Relaxed structures from a DFT study of these cases:
- an O vacancy with added 2 H near the interface of amorphous SiO2 on amorphous InGaZnO4 (model 2)
- an O vacancy near the interface of amorphous SiO2 on amorphous InGaZnO4 (model 2)

They can include metastable forms and reference structures, such as a clean host or a free molecule. Learned potentials proposed many of the starting structures, and made any amorphous part.

A periodic cell (Ga20H2In20O149Si35Zn20, charge +2), relaxed in r2SCAN:
246
Lattice="11 0 0 0 11 0 0 0 26.7144" pbc="T T T"
In 10.96 9.006 0.041
In 8.402 5.793 0.097
O 3.513 9.031 0.149
Zn 9.005 1.14 0.207
O 6.976 1.459 0.16
Zn 10.714 3.498 0.579
O 7.232 3.955 0.556
O 6.704 6.903 0.75
Zn 5.851 0.159 0.9
O 6.739 9.468 0.902
O 9.698 10.518 0.981
Ga 2.517 10.489 1.06
Zn 2.643 7.541 1.215
O 9.696 7.774 1.276
Zn 2.339 2.527 1.651
O 3.929 6.215 1.683
O 4.191 0.061 1.757
O 9.562 2.398 1.832
O 1.416 9.157 1.802
O 1.013 4.064 1.982
O 1.571 0.829 2.112
O 9.069 5.3 2.111
In 8.443 9.198 2.236
Zn 10.683 6.531 2.328
Zn 10.531 0.677 2.41
In 7.869 3.41 2.57
In 5.696 6.624 2.571
O 1.45 6.806 2.939
O 3.45 3.266 2.985
In 2.788 5.204 3.139
O 6.585 1.981 3.378
Ga 4.53 10.235 3.394
O 7.432 7.605 3.459
O 8.914 10.769 3.54
O 6.729 5.039 3.642
Ga 1.594 8.559 3.614
In 0.004 3.545 3.708
O 3.497 8.74 3.719
O 6.317 10.141 3.739
Ga 8.468 5.958 3.831
Zn 4.783 2.358 3.966
Zn 1.896 0.749 4.119
O 0.202 1.62 4.316
Ga 7.337 0.611 4.397
O 9.13 4.036 4.41
O 4.395 6.212 4.418
O 10.017 6.737 4.439
O 3.797 0.585 4.46
O 0.871 9.974 4.602
Zn 10.094 0.084 5.118
O 1.483 4.614 5.056
Zn 6.845 8.632 5.085
Ga 5.715 5.116 5.306
Ga 3.673 7.659 5.443
O 1.747 7.744 5.544
O 8.611 1.283 5.642
O 4.558 3.609 5.575
O 5.013 8.924 5.97
Ga 2.745 3.669 6.087
In 0.215 6.292 6.072
O 8.23 9.478 6.14
O 6.161 0.83 6.15
O 6.609 6.654 6.187
In 9.017 3.185 6.382
O 7.024 4.167 6.399
Ga 1.036 9.432 6.441
In 4.287 10.925 6.414
O 2.466 1.832 6.477
O 10.964 10.942 6.934
Zn 6.115 2.57 7.016
O 3.917 6.673 7.063
O 9.5 5.25 7.151
O 2.637 9.831 7.247
Zn 7.854 0.304 7.253
Ga 0.858 1.447 7.406
O 10.845 2.962 7.436
Ga 7.669 5.682 7.383
Zn 5.537 7.702 7.508
O 10.801 8.294 7.453
Ga 8.967 8.716 7.594
O 2.763 4.147 7.872
O 7.987 2.215 8.118
O 1 6.109 8.179
Zn 3.294 2.276 8.382
Ga 2.89 5.959 8.369
O 8.123 7.272 8.433
O 4.434 0.438 8.489
Zn 10.911 4.528 8.56
O 5.177 2.876 8.673
O 8.336 10.048 8.785
O 1.676 1.442 9.113
O 5.36 8.609 9.134
In 3.5 9.633 9.142
O 7.08 5.049 9.195
Ga 0.602 7.81 9.21
Ga 5.393 4.414 9.626
O 2.532 7.71 9.574
Ga 8.552 2.732 9.772
O 4.096 5.695 9.862
Ga 8.669 6.114 9.893
Zn 9.809 10.614 9.955
O 0.465 9.568 10.05
In 5.249 1.252 10.236
O 9.93 1.556 10.194
O 9.534 4.384 10.166
O 10.287 7.078 10.257
In 7.02 8.938 10.311
Ga 0.671 2.069 10.494
O 1.24 3.83 10.873
O 7.227 2.219 11.015
O 3.523 10.724 10.984
O 4.584 3.275 11.094
Ga 3.717 7.147 11.14
O 7.877 7.098 11.245
O 6.102 10.652 11.298
O 8.716 9.798 11.475
Ga 2.942 4.047 11.631
In 1.591 10.189 11.689
Zn 10.76 4.719 11.903
O 5.326 7.909 11.9
O 0.972 1.166 12.047
In 9.723 8.077 12.17
O 2.748 8.384 12.24
H 6.284 4.919 12.266
O 3.07 5.79 12.321
In 7.631 0.484 12.419
Zn 6.211 3.335 12.365
In 4.429 9.758 12.727
O 10.801 6.377 12.859
In 6.726 6.622 12.927
Zn 1.503 7.178 13.241
O 0.387 9.102 13.307
O 2.837 3.412 13.358
O 6.212 1.877 13.508
H 9.331 5.863 13.624
O 10.537 3.494 13.655
O 2.486 10.626 13.741
O 8.999 0.631 13.834
O 8.22 7.852 13.8
In 1.165 2.102 13.853
O 8.623 5.21 13.864
O 5.652 10.515 14.192
In 3.487 5.122 14.358
O 5.345 6.289 14.503
Si 1.219 9.944 14.47
Si 5.661 1.021 14.793
Si 9.473 4.081 14.753
O 0.241 0.153 14.963
O 2.247 6.625 15.094
Si 9.6 0.022 15.167
O 4.215 1.557 15.293
O 8.325 3.1 15.32
Si 8.312 8.156 15.401
O 9.13 9.528 15.536
O 1.75 2.625 15.684
O 4.144 8.312 15.719
O 1.573 9.038 15.742
Si 5.402 7.294 15.822
O 6.76 8.133 15.904
O 6.687 1.203 16.041
O 10.176 4.772 16.051
Si 2.617 7.869 16.11
Si 3.24 2.473 16.187
O 3.98 4.033 16.189
O 9.089 7.075 16.281
O 9.297 0.929 16.453
Si 8.06 1.957 16.458
O 5.155 6.276 17.047
Si 9.555 5.803 17.158
Si 4.715 4.791 17.496
O 3.171 2.001 17.705
O 2.558 7.596 17.678
O 5.982 3.937 17.913
O 8.291 5.163 17.942
O 8.076 2.537 17.955
O 10.624 6.277 18.255
O 0.755 0.84 18.428
Si 7.476 3.905 18.552
O 3.645 4.858 18.668
Si 2.02 1.827 18.829
O 1.405 3.247 19.288
Si 2.622 7.972 19.263
O 9.88 9.815 19.276
O 3.036 9.508 19.517
Si 10.859 0.101 19.583
Si 10.907 6.617 19.822
O 1.193 7.584 19.882
O 2.897 1.138 20.003
O 3.712 7.072 20.023
O 7.444 3.891 20.158
Si 3.825 5.477 20.172
O 9.917 1.183 20.36
O 9.728 7.487 20.518
O 0.15 5.199 20.582
Si 9.302 9.045 20.635
O 0.967 10.557 20.644
Si 2.566 10.662 20.567
Si 1.281 4.037 20.701
O 5.296 5.222 20.698
O 7.704 9.093 20.967
O 2.683 4.779 21.062
Si 6.519 4.446 21.381
Si 9.373 0.646 21.803
O 1.007 2.899 21.813
O 7.751 0.581 21.902
O 9.82 10.042 21.861
O 3.175 10.553 22.029
O 5.884 3.238 22.243
Si 7.225 10.05 22.219
O 7.32 5.489 22.282
O 5.633 9.902 22.305
O 10.012 1.579 22.951
Si 4.405 10.634 23.045
Si 0.451 2.291 23.191
O 4.907 1.112 23.446
O 9.591 4.986 23.421
O 8.797 7.417 23.381
Si 8.242 5.895 23.54
Si 5.323 2.65 23.62
O 7.816 9.757 23.712
O 1.361 1.219 24.021
O 3.958 3.382 24.176
O 0.465 3.488 24.265
O 0.91 6.018 24.275
Si 8.844 8.69 24.379
O 3.896 9.925 24.397
Si 10.757 4.902 24.506
O 6.471 2.866 24.761
O 3.182 7.354 24.795
O 10.285 9.197 24.832
O 7.541 5.658 24.949
Si 2.03 6.373 25.383
O 5.557 8.28 25.445
Si 3.983 8.649 25.364
Si 1.188 1.255 25.641
Si 3.453 3.529 25.701
O 8.142 8.215 25.798
O 2.729 4.958 25.91
O 10.223 4.918 26.064
O 10.771 1.812 26.208
O 2.371 2.353 26.244
O 1.511 10.79 26.239
Si 6.359 2.925 26.376
Si 6.712 8.238 26.536
O 1.275 7.14 26.596
O 4.747 3.182 26.671

A periodic cell (Ga20H2In20O149Si35Zn20), relaxed in r2SCAN:
246
Lattice="11 0 0 0 11 0 0 0 26.7144" pbc="T T T"
In 10.957 8.997 0.041
O 6.966 1.457 0.12
In 8.41 5.815 0.12
O 3.499 9.02 0.134
Zn 8.996 1.123 0.205
O 7.22 3.963 0.537
Zn 10.688 3.484 0.595
O 6.694 6.923 0.736
O 6.747 9.494 0.888
Zn 5.876 0.201 0.982
O 9.7 10.5 0.968
Ga 2.509 10.484 1.057
Zn 2.631 7.531 1.22
O 9.676 7.741 1.24
O 4.182 0.047 1.75
Zn 2.314 2.519 1.677
O 3.929 6.209 1.662
O 9.508 2.366 1.774
O 1.4 9.15 1.782
O 0.987 4.035 1.985
O 1.562 0.816 2.094
O 9.056 5.283 2.101
In 8.44 9.183 2.239
Zn 10.662 6.525 2.349
Zn 10.508 0.686 2.422
In 7.856 3.398 2.565
In 5.686 6.63 2.57
O 3.504 3.287 2.908
O 1.452 6.8 2.898
In 2.801 5.203 3.144
O 6.561 1.94 3.311
O 7.434 7.596 3.446
Ga 4.517 10.223 3.396
O 8.899 10.769 3.52
O 6.712 5.031 3.629
Ga 1.582 8.546 3.609
O 3.485 8.727 3.684
O 6.311 10.129 3.709
In 0.024 3.573 3.767
Ga 8.453 5.937 3.835
Zn 4.771 2.353 3.958
Zn 1.874 0.733 4.126
O 0.172 1.606 4.262
O 3.782 0.584 4.441
Ga 7.314 0.606 4.394
O 9.105 4.025 4.388
O 4.393 6.219 4.405
O 10.021 6.718 4.402
O 0.849 9.97 4.581
O 1.51 4.621 5.03
Zn 10.063 0.071 5.12
Zn 6.839 8.622 5.085
Ga 5.704 5.119 5.308
Ga 3.662 7.66 5.441
O 4.547 3.607 5.546
O 1.74 7.742 5.505
O 8.598 1.295 5.619
O 5.004 8.926 5.941
O 6.155 0.837 6.115
Ga 2.744 3.663 6.093
In 0.198 6.308 6.082
O 8.241 9.486 6.104
O 6.605 6.665 6.176
O 2.451 1.824 6.45
In 9 3.196 6.383
O 7.005 4.175 6.396
Ga 1.022 9.434 6.43
In 4.275 10.933 6.41
O 10.954 10.949 6.917
Zn 6.104 2.568 7.027
O 9.486 5.26 7.137
O 3.91 6.665 7.051
Zn 7.844 0.324 7.249
O 2.631 9.808 7.218
Ga 0.848 1.453 7.399
O 10.856 2.984 7.383
Ga 7.657 5.694 7.391
O 10.793 8.286 7.422
Zn 5.519 7.712 7.506
Ga 8.961 8.727 7.575
O 2.752 4.143 7.87
O 7.985 2.229 8.105
O 1 6.115 8.174
Zn 3.292 2.272 8.395
Ga 2.891 5.955 8.378
O 8.12 7.292 8.433
O 4.416 0.443 8.469
Zn 10.916 4.527 8.555
O 5.17 2.887 8.673
O 8.345 10.069 8.757
O 1.662 1.446 9.1
O 5.352 8.633 9.124
In 3.471 9.645 9.139
O 7.102 5.051 9.198
Ga 0.611 7.815 9.204
Ga 5.407 4.42 9.63
O 2.536 7.698 9.585
Ga 8.555 2.759 9.761
O 4.101 5.7 9.861
Ga 8.685 6.128 9.894
Zn 9.85 10.613 9.908
O 0.517 9.588 9.996
O 9.926 1.562 10.161
O 9.557 4.397 10.162
In 5.213 1.237 10.263
O 10.296 7.1 10.264
In 7.035 8.951 10.287
Ga 0.663 2.081 10.486
O 1.249 3.833 10.881
O 7.273 2.249 11.04
O 3.532 10.756 10.993
O 4.626 3.326 11.117
Ga 3.711 7.168 11.134
O 7.888 7.105 11.255
O 6.137 10.64 11.331
O 8.775 9.812 11.451
Ga 2.959 4.068 11.619
In 1.593 10.197 11.688
Zn 10.775 4.722 11.904
O 5.324 7.896 11.898
O 0.919 1.157 12.037
In 9.725 8.075 12.179
In 7.734 0.527 12.34
O 3.054 5.816 12.325
O 2.761 8.421 12.267
Zn 6.201 3.296 12.392
H 6.326 4.885 12.475
In 4.48 9.78 12.697
O 10.806 6.373 12.88
In 6.714 6.633 12.921
Zn 1.507 7.197 13.231
O 0.394 9.101 13.344
O 2.868 3.426 13.358
O 6.242 1.812 13.516
O 10.576 3.452 13.693
H 9.375 5.833 13.667
In 1.235 2.067 13.837
O 8.213 7.84 13.829
O 2.434 10.723 13.764
O 8.914 0.558 13.931
O 8.673 5.184 13.935
In 3.501 5.152 14.34
O 5.569 10.467 14.291
O 5.346 6.325 14.542
Si 1.209 9.972 14.491
Si 5.667 0.99 14.804
Si 9.52 4.038 14.787
O 0.21 0.145 15.019
O 2.26 6.647 15.112
Si 9.584 10.973 15.23
O 4.24 1.597 15.297
O 8.369 3.06 15.367
Si 8.321 8.12 15.428
O 9.176 9.462 15.613
O 1.762 2.623 15.689
O 4.16 8.328 15.806
O 1.606 9.075 15.766
Si 5.415 7.311 15.863
O 6.782 8.133 15.968
O 6.671 1.193 16.076
O 10.217 4.715 16.107
Si 2.622 7.885 16.125
Si 3.255 2.496 16.18
O 3.982 4.061 16.203
O 9.083 7.01 16.292
O 9.265 0.859 16.534
Si 8.056 1.917 16.486
O 5.183 6.286 17.094
Si 9.574 5.762 17.175
Si 4.724 4.8 17.503
O 3.19 2.027 17.707
O 2.523 7.586 17.695
O 5.984 3.937 17.932
O 8.059 2.506 17.988
O 8.321 5.13 17.988
O 10.635 6.274 18.271
O 0.765 0.855 18.419
Si 7.475 3.882 18.567
O 3.655 4.861 18.683
Si 2.031 1.844 18.813
O 1.408 3.26 19.286
Si 2.61 7.975 19.267
O 9.892 9.819 19.265
O 3.027 9.513 19.512
Si 10.863 0.114 19.565
Si 10.909 6.62 19.832
O 1.189 7.593 19.914
O 2.901 1.149 19.993
O 3.703 7.082 20.035
O 7.431 3.875 20.177
Si 3.828 5.487 20.178
O 9.912 1.191 20.339
O 9.724 7.493 20.518
O 0.154 5.203 20.598
Si 9.305 9.054 20.622
O 0.966 10.578 20.636
Si 2.565 10.675 20.555
Si 1.286 4.04 20.703
O 5.299 5.248 20.716
O 7.706 9.107 20.948
O 2.687 4.783 21.069
Si 6.509 4.443 21.39
Si 9.371 0.657 21.783
O 1.012 2.889 21.801
O 9.82 10.054 21.844
O 7.748 0.591 21.877
O 3.182 10.562 22.012
O 5.851 3.232 22.23
Si 7.227 10.06 22.205
O 7.315 5.471 22.3
O 5.636 9.905 22.293
O 10.007 1.591 22.929
Si 4.404 10.631 23.039
Si 0.451 2.29 23.184
O 4.91 1.104 23.445
O 9.598 5.002 23.415
O 8.774 7.428 23.362
Si 8.244 5.899 23.549
Si 5.309 2.649 23.618
O 7.83 9.775 23.689
O 1.354 1.213 24.006
O 3.939 3.371 24.163
O 0.466 3.493 24.243
O 0.916 6.015 24.259
Si 8.842 8.696 24.37
O 3.88 9.909 24.372
Si 10.759 4.904 24.508
O 6.466 2.885 24.739
O 3.195 7.341 24.775
O 10.291 9.18 24.814
O 7.557 5.671 24.961
Si 2.036 6.372 25.371
O 5.558 8.3 25.428
Si 3.98 8.643 25.359
Si 1.184 1.249 25.633
Si 3.442 3.519 25.696
O 8.13 8.24 25.779
O 2.728 4.954 25.892
O 10.224 4.912 26.057
O 10.762 1.806 26.176
O 2.363 2.347 26.223
O 1.516 10.784 26.218
Si 6.358 2.93 26.362
Si 6.706 8.262 26.533
O 4.744 3.176 26.645
O 1.279 7.144 26.57

A periodic cell (Ga20H2In20O149Si35Zn20), relaxed in r2SCAN:
246
Lattice="11 0 0 0 11 0 0 0 26.7144" pbc="T T T"
In 10.97 8.991 0.031
O 6.962 1.428 0.137
In 8.412 5.783 0.109
O 3.507 9.011 0.134
Zn 8.998 1.109 0.196
O 7.231 3.937 0.536
Zn 10.697 3.466 0.604
O 6.707 6.903 0.726
O 6.764 9.472 0.885
Zn 5.879 0.167 1.009
O 9.714 10.493 0.965
Ga 2.519 10.472 1.06
Zn 2.639 7.52 1.225
O 9.701 7.734 1.235
Zn 2.324 2.523 1.678
O 3.945 6.209 1.677
O 4.182 0.033 1.778
O 9.509 2.344 1.763
O 1.412 9.137 1.79
O 0.994 4.032 1.993
O 1.564 0.814 2.082
O 9.071 5.276 2.093
In 8.471 9.181 2.227
Zn 10.689 6.503 2.325
Zn 10.51 0.689 2.422
In 7.882 3.391 2.571
In 5.708 6.639 2.566
O 3.51 3.281 2.921
O 1.468 6.785 2.917
In 2.838 5.205 3.178
O 6.576 1.957 3.343
O 7.459 7.604 3.436
Ga 4.522 10.232 3.439
O 8.925 10.757 3.535
O 6.738 5.034 3.615
Ga 1.58 8.536 3.62
O 3.485 8.734 3.705
O 6.328 10.149 3.689
In 0.082 3.587 3.806
Ga 8.479 5.937 3.828
Zn 4.778 2.355 3.98
Zn 1.886 0.706 4.087
O 0.212 1.614 4.28
Ga 7.337 0.612 4.403
O 9.145 4.018 4.389
O 4.419 6.233 4.42
O 10.04 6.719 4.4
O 3.777 0.593 4.481
O 0.864 9.965 4.597
Zn 6.877 8.658 5.046
Zn 10.106 0.086 5.132
O 1.561 4.62 5.096
Ga 5.745 5.114 5.291
Ga 3.681 7.691 5.437
O 1.75 7.746 5.527
O 8.626 1.282 5.631
O 4.576 3.628 5.562
O 5.031 8.976 5.92
O 6.171 0.827 6.122
In 0.202 6.306 6.09
O 6.647 6.647 6.14
Ga 2.805 3.698 6.187
O 8.227 9.492 6.154
In 9.069 3.173 6.392
O 7.058 4.154 6.364
Ga 1.049 9.43 6.459
In 4.265 10.992 6.479
O 2.563 1.861 6.596
O 0.013 10.966 6.929
Zn 6.17 2.559 7.015
O 9.522 5.231 7.139
O 3.935 6.759 7.074
Zn 7.859 0.304 7.272
O 2.658 9.79 7.276
O 10.928 2.98 7.419
Ga 7.689 5.66 7.364
Zn 5.621 7.786 7.409
O 10.795 8.294 7.445
Ga 0.917 1.444 7.463
Ga 8.96 8.707 7.608
O 2.88 4.227 7.976
O 8.042 2.199 8.104
O 0.994 6.122 8.178
Ga 2.887 6.051 8.363
O 8.108 7.25 8.4
Zn 3.34 2.323 8.524
O 4.507 0.35 8.569
Zn 10.93 4.519 8.608
O 5.255 2.831 8.66
O 8.332 10.023 8.817
O 1.712 1.444 9.174
O 7.138 4.995 9.173
Ga 0.576 7.793 9.24
O 5.366 8.404 9.181
In 3.521 9.58 9.19
H 5.044 6.736 9.476
Ga 5.49 4.306 9.71
O 2.545 7.583 9.667
Ga 8.568 2.718 9.775
O 4.506 5.94 9.781
Ga 8.646 6.103 9.886
O 0.524 9.555 10.029
Zn 9.82 10.54 10.007
O 9.918 1.496 10.187
O 9.538 4.372 10.162
O 10.23 7.095 10.259
In 5.187 1.264 10.366
In 7.02 8.945 10.354
Ga 0.638 2.027 10.532
O 4.382 3.274 10.935
O 1.141 3.803 10.875
O 7.285 2.3 11.081
O 3.507 10.646 11.061
O 7.816 7.075 11.235
Ga 3.658 7.18 11.294
O 6.115 10.643 11.339
O 8.733 9.759 11.558
Ga 2.828 3.935 11.656
In 1.556 10.164 11.748
Zn 10.651 4.706 11.916
O 5.282 7.902 12.004
O 0.929 1.145 12.108
H 5.982 4.861 12.11
O 3.081 5.698 12.247
In 9.642 7.966 12.258
In 7.653 0.503 12.418
O 2.683 8.355 12.381
Zn 6.867 3.509 12.647
In 4.411 9.75 12.821
O 10.804 6.341 12.852
In 6.693 6.451 12.896
Zn 1.401 7.189 13.303
O 2.684 3.401 13.403
O 0.316 9.106 13.367
O 6.226 1.945 13.517
O 8.127 4.772 13.536
O 10.402 3.524 13.63
O 2.442 10.598 13.832
O 8.997 0.795 13.86
In 0.992 2.136 13.903
O 8.188 7.61 13.885
O 5.643 10.576 14.233
In 3.426 5.113 14.31
O 5.263 6.248 14.502
Si 1.154 9.935 14.525
Si 9.226 4.154 14.587
Si 5.651 1.095 14.785
O 0.174 0.145 15.028
O 2.164 6.575 15.124
Si 9.528 0.053 15.158
O 4.182 1.621 15.248
Si 8.184 8.17 15.402
O 8.969 9.564 15.351
O 8.364 3.095 15.463
O 1.671 2.598 15.735
O 4.038 8.295 15.683
O 9.88 5.107 15.751
Si 5.304 7.287 15.78
O 6.614 8.194 15.838
O 1.466 9.002 15.802
O 6.617 1.26 16.088
Si 2.528 7.834 16.108
Si 3.188 2.482 16.162
O 3.901 4.053 16.196
O 9.199 0.84 16.521
Si 8.02 1.936 16.525
O 8.896 7.317 16.556
O 5.105 6.295 17.046
Si 9.425 5.899 17.095
Si 4.669 4.803 17.477
O 3.173 1.976 17.68
O 2.534 7.547 17.68
O 5.942 3.947 17.89
O 8.257 5.135 17.918
O 8.017 2.497 18.037
O 10.597 6.202 18.168
O 0.752 0.804 18.404
Si 7.427 3.902 18.544
O 3.634 4.853 18.687
Si 2.017 1.798 18.791
O 9.877 9.784 19.239
O 1.391 3.213 19.255
Si 2.571 7.941 19.252
O 2.99 9.477 19.501
Si 10.849 0.073 19.554
Si 10.855 6.565 19.736
O 1.127 7.551 19.838
O 2.888 1.111 19.975
O 3.643 7.058 20.057
O 7.388 3.933 20.151
Si 3.78 5.464 20.19
O 9.9 1.15 20.328
O 9.667 7.438 20.426
O 0.104 5.157 20.517
Si 2.548 10.643 20.549
Si 9.276 9.004 20.581
O 0.949 10.549 20.636
Si 1.238 4 20.665
O 5.236 5.237 20.77
O 7.681 9.065 20.924
O 2.627 4.751 21.056
Si 6.485 4.455 21.395
Si 9.364 0.604 21.77
O 0.961 2.856 21.771
O 9.8 9.994 21.813
O 7.741 0.549 21.859
O 3.173 10.537 22.003
O 5.881 3.217 22.237
Si 7.216 10.02 22.187
O 7.305 5.483 22.294
O 5.625 9.873 22.281
O 10.004 1.525 22.925
Si 4.4 10.609 23.028
Si 0.437 2.253 23.168
O 4.912 1.084 23.423
O 9.596 4.979 23.406
O 8.802 7.409 23.355
Si 8.249 5.888 23.539
Si 5.322 2.624 23.616
O 7.822 9.741 23.672
O 1.357 1.193 23.997
O 3.954 3.352 24.161
O 0.457 3.464 24.219
O 0.919 5.989 24.264
Si 8.851 8.682 24.359
O 3.882 9.893 24.367
Si 10.759 4.876 24.498
O 6.473 2.844 24.747
O 3.195 7.329 24.778
O 10.293 9.183 24.806
O 7.559 5.658 24.95
Si 2.04 6.352 25.373
O 5.563 8.284 25.429
Si 3.985 8.63 25.358
Si 1.19 1.234 25.626
Si 3.453 3.501 25.692
O 8.14 8.223 25.768
O 2.739 4.936 25.89
O 10.227 4.88 26.049
O 10.769 1.792 26.172
O 2.369 2.333 26.216
O 1.524 10.77 26.217
Si 6.362 2.9 26.37
Si 6.72 8.245 26.525
O 4.748 3.158 26.649
O 1.286 7.124 26.576

A periodic cell (Ga20H2In20O149Si35Zn20, charge +1, net moment 1 μB), relaxed in r2SCAN:
246
Lattice="11 0 0 0 11 0 0 0 26.7144" pbc="T T T"
In 8.356 5.716 0.042
In 0.021 9.042 0.106
Zn 9.013 1.193 0.245
O 6.975 1.418 0.168
O 3.534 9.072 0.164
O 7.242 3.907 0.53
Zn 10.725 3.528 0.62
O 6.707 6.873 0.742
Zn 5.876 0.12 0.943
O 6.81 9.453 0.92
Ga 2.56 10.531 1.131
O 9.733 10.595 1.076
Zn 2.674 7.572 1.239
O 9.771 7.885 1.369
Zn 2.345 2.569 1.708
O 3.957 6.238 1.685
O 4.241 0.058 1.826
O 9.543 2.416 1.805
O 1.456 9.194 1.836
O 1.011 4.086 2.024
O 9.07 5.347 2.067
O 1.628 0.866 2.194
Zn 10.714 6.552 2.347
In 8.465 9.224 2.314
Zn 10.581 0.753 2.493
In 7.897 3.445 2.592
In 5.721 6.653 2.584
O 1.497 6.847 2.938
O 3.5 3.325 2.986
In 2.834 5.256 3.188
O 6.606 2.045 3.43
O 7.463 7.647 3.46
Ga 4.598 10.274 3.493
O 9.021 10.856 3.546
O 6.762 5.079 3.637
Ga 1.629 8.595 3.651
O 3.544 8.778 3.721
In 0.074 3.618 3.814
Ga 8.501 5.991 3.822
O 6.42 10.224 3.771
Zn 4.798 2.419 4.021
O 0.143 1.627 4.249
Zn 1.927 0.849 4.316
O 9.151 4.062 4.399
O 4.446 6.266 4.405
O 10.082 6.725 4.409
O 3.886 0.633 4.524
Ga 7.302 0.728 4.531
O 0.898 10.023 4.633
O 1.545 4.658 5.084
Zn 6.912 8.675 5.133
Zn 10.039 10.998 5.218
Ga 5.738 5.165 5.325
Ga 3.738 7.735 5.442
O 1.804 7.791 5.54
O 4.576 3.658 5.617
O 8.658 1.331 5.695
O 5.06 9.038 5.955
O 8.45 9.542 5.984
Ga 2.769 3.646 6.143
In 0.247 6.344 6.13
O 6.651 6.766 6.118
O 6.209 0.974 6.264
O 2.335 1.831 6.254
In 9.052 3.293 6.433
O 7.055 4.254 6.383
In 4.328 0.073 6.541
Ga 1.113 9.48 6.469
O 0 10.995 6.928
O 3.992 6.688 7.004
O 9.556 5.349 7.09
Zn 6.125 2.75 7.24
Ga 7.759 5.838 7.298
O 2.705 9.899 7.263
Zn 7.881 0.493 7.392
Ga 0.892 1.52 7.416
O 10.888 3.052 7.447
O 10.888 8.342 7.438
Zn 5.564 7.764 7.508
Ga 9.066 8.861 7.554
O 2.79 4.137 7.908
O 8.033 2.357 8.155
O 1.075 6.12 8.185
Ga 2.981 5.99 8.346
O 8.198 7.447 8.349
O 4.381 0.662 8.595
O 8.399 10.168 8.726
Zn 0.121 4.483 8.768
Zn 3.323 2.538 8.904
O 5.378 3.08 8.968
O 7.223 5.264 9.025
O 5.434 8.823 9.026
O 1.632 1.466 9.105
Ga 0.676 7.849 9.221
In 3.527 9.747 9.193
O 2.592 7.766 9.517
O 4.256 5.836 9.733
Ga 5.676 4.664 9.843
Ga 8.728 6.213 9.809
Ga 8.534 2.799 9.862
O 0.557 9.632 9.994
Zn 9.851 10.569 9.992
O 9.478 4.439 10.167
O 10.323 7.14 10.222
O 9.844 1.526 10.252
In 7.01 8.964 10.341
In 5.235 1.345 10.466
Ga 0.604 1.992 10.519
O 0.98 3.84 10.712
O 3.735 2.752 10.877
Ga 3.726 7.107 11.086
O 3.535 10.631 11.084
O 7.252 2.338 11.155
O 7.898 7.115 11.211
O 6.172 10.688 11.31
H 6.067 4.801 11.428
O 8.748 9.746 11.473
Ga 2.626 3.928 11.653
In 1.581 10.155 11.749
O 5.35 7.893 11.807
Zn 10.549 4.695 11.924
O 0.92 1.145 12.097
O 3.067 5.682 12.15
O 2.724 8.265 12.242
In 7.77 0.527 12.348
In 9.719 7.987 12.257
O 10.837 6.327 12.823
In 4.375 9.628 12.804
Zn 6.565 3.43 12.857
In 6.753 6.568 12.864
Zn 1.587 6.92 13.162
O 0.282 9.14 13.241
O 2.251 3.577 13.393
O 6.267 1.647 13.495
H 5.085 4.01 13.463
O 7.904 4.799 13.456
O 10.164 3.511 13.561
O 9.178 0.75 13.754
O 2.461 10.446 13.795
In 0.79 2.151 13.908
O 8.236 7.688 13.89
In 3.663 4.95 14.192
O 5.528 10.356 14.303
O 5.319 6.449 14.365
Si 9.003 4.153 14.524
Si 1.146 9.819 14.473
Si 5.619 0.887 14.792
O 2.355 6.434 15.007
O 0.226 0.032 15.066
Si 9.583 0.06 15.133
O 4.189 1.561 15.194
O 8.08 3.085 15.328
Si 8.2 8.207 15.432
O 8.901 9.643 15.412
O 1.628 2.395 15.709
O 9.683 5.048 15.707
O 4.039 8.304 15.729
O 1.407 8.776 15.666
Si 5.319 7.314 15.752
O 6.653 8.171 15.927
Si 2.55 7.697 16.027
O 6.616 1.075 16.077
Si 3.149 2.369 16.125
O 3.817 3.952 16.175
O 9.262 0.995 16.399
Si 7.947 1.922 16.452
O 8.986 7.347 16.534
O 5.078 6.184 16.897
Si 9.332 5.874 17.073
Si 4.599 4.733 17.415
O 2.489 7.43 17.608
O 3.155 1.875 17.651
O 7.987 2.521 17.948
O 5.854 3.864 17.869
O 8.091 5.182 17.853
O 10.5 6.057 18.176
O 0.734 0.734 18.422
Si 7.348 3.894 18.49
O 3.6 4.841 18.651
Si 2.017 1.717 18.782
Si 2.524 7.872 19.166
O 1.409 3.138 19.26
O 9.855 9.733 19.284
O 2.933 9.415 19.412
Si 10.847 0.011 19.584
Si 10.819 6.484 19.717
O 1.077 7.489 19.75
O 2.891 1.029 19.965
O 3.596 7.031 20.018
O 7.356 3.909 20.102
Si 3.773 5.442 20.153
O 9.915 1.094 20.374
O 9.659 7.371 20.448
O 0.12 5.095 20.52
Si 2.547 10.551 20.514
Si 9.283 8.941 20.628
Si 1.262 3.945 20.657
O 5.239 5.253 20.732
O 0.951 10.474 20.656
O 2.651 4.699 21.04
O 7.693 9.009 21.003
Si 6.492 4.475 21.355
Si 9.398 0.55 21.819
O 0.994 2.82 21.791
O 7.776 0.505 21.935
O 9.816 9.933 21.866
O 3.199 10.407 21.96
O 7.361 5.508 22.217
O 5.891 3.276 22.259
Si 7.242 9.98 22.252
O 5.653 9.851 22.351
O 10.048 1.479 22.968
Si 4.391 10.598 23.007
Si 0.467 2.238 23.19
O 4.84 1.114 23.325
O 9.617 4.957 23.399
O 8.877 7.385 23.408
Si 8.27 5.871 23.498
Si 5.299 2.629 23.594
O 7.83 9.693 23.75
O 1.389 1.2 24.055
O 3.952 3.365 24.188
O 0.483 3.466 24.233
O 0.932 6.007 24.299
Si 8.88 8.652 24.416
O 3.892 9.938 24.393
Si 10.779 4.88 24.493
O 6.443 2.772 24.754
O 3.207 7.367 24.831
O 7.522 5.609 24.881
O 10.289 9.22 24.909
Si 2.05 6.381 25.407
Si 4.002 8.677 25.383
O 5.585 8.329 25.471
Si 1.2 1.269 25.674
Si 3.461 3.528 25.716
O 8.177 8.127 25.819
O 2.753 4.965 25.925
O 10.221 4.899 26.044
O 10.779 1.833 26.218
O 2.373 2.37 26.272
O 1.521 10.817 26.31
Si 6.353 2.872 26.369
O 1.297 7.154 26.618
Si 6.746 8.223 26.556
O 4.754 3.168 26.677
